Relaxed point defects in TaNbC2 (R-3m)

Each is one defect in a periodic cell, named by the atoms that it adds and removes. Nearby atoms may have rearranged, and its site needn't be the most stable one. Unless it was free, the lattice is the bulk crystal's, which may come from another functional.

Po in place of one Nb atom (C30Nb14PoTa15), relaxed in r2SCAN:
60
Lattice="-4.743 -8.215 0 4.743 -6.3895 -5.167 7.9049 0.9128 5.167" pbc="T T T"
Ta 3.154 -9.127 -5.16
Ta 1.578 -11.826 -5.099
Ta 4.727 -6.407 -5.093
C 1.582 -13.689 -3.888
C 3.179 -10.947 -3.885
C 4.745 -8.221 -3.886
Nb 3.173 -12.783 -2.596
Nb -1.547 -10.118 -2.592
Nb 1.578 -10.041 -2.57
Nb 4.754 -10.036 -2.594
Nb 0.089 -7.291 -2.584
Nb 3.16 -7.293 -2.568
Nb 6.355 -7.313 -2.579
Nb 4.72 -4.548 -2.584
C 1.587 -11.855 -1.278
C 4.741 -11.861 -1.255
C -0.013 -9.115 -1.295
C 3.153 -9.129 -1.279
C 6.329 -9.131 -1.262
C 1.579 -6.394 -1.265
C 4.75 -6.388 -1.276
C 7.922 -6.388 -1.265
C 3.169 -3.642 -1.26
C -3.166 -9.171 -1.222
C -1.539 -6.361 -1.224
C 0.015 -3.653 -1.238
Ta 4.754 -8.25 -0.065
Ta 3.123 -5.455 -0.064
Ta 6.348 -5.454 -0.071
Ta 3.178 -10.949 -0.004
Ta 6.309 -10.938 0.025
Ta 1.562 -8.232 0.004
Ta 7.928 -8.226 -0.022
Ta 0.028 -5.455 -0.001
Ta 9.49 -5.474 0.001
Ta 1.581 -2.771 0.008
Ta 4.751 -2.701 -0.005
Ta -1.534 -8.233 0.067
C 3.129 -7.326 1.227
C 6.369 -7.317 1.225
C 4.756 -4.516 1.225
C 6.317 -1.819 1.241
C 4.731 -10.027 1.273
C 7.908 -10.033 1.265
C 0.01 -7.293 1.268
C 9.497 -7.303 1.258
C 1.602 -4.572 1.298
C 7.903 -4.566 1.261
C 11.058 -4.56 1.268
C 3.163 -1.83 1.263
Nb 3.12 -9.202 2.589
Nb 1.501 -6.396 2.587
Po 4.747 -6.387 2.585
Nb 3.136 -3.569 2.595
Nb 6.374 -3.572 2.581
Nb 9.493 -3.647 2.58
Nb 4.744 -0.913 2.59
C 3.125 -5.457 3.944
C 4.763 -2.748 3.897
C 6.334 0.006 3.909
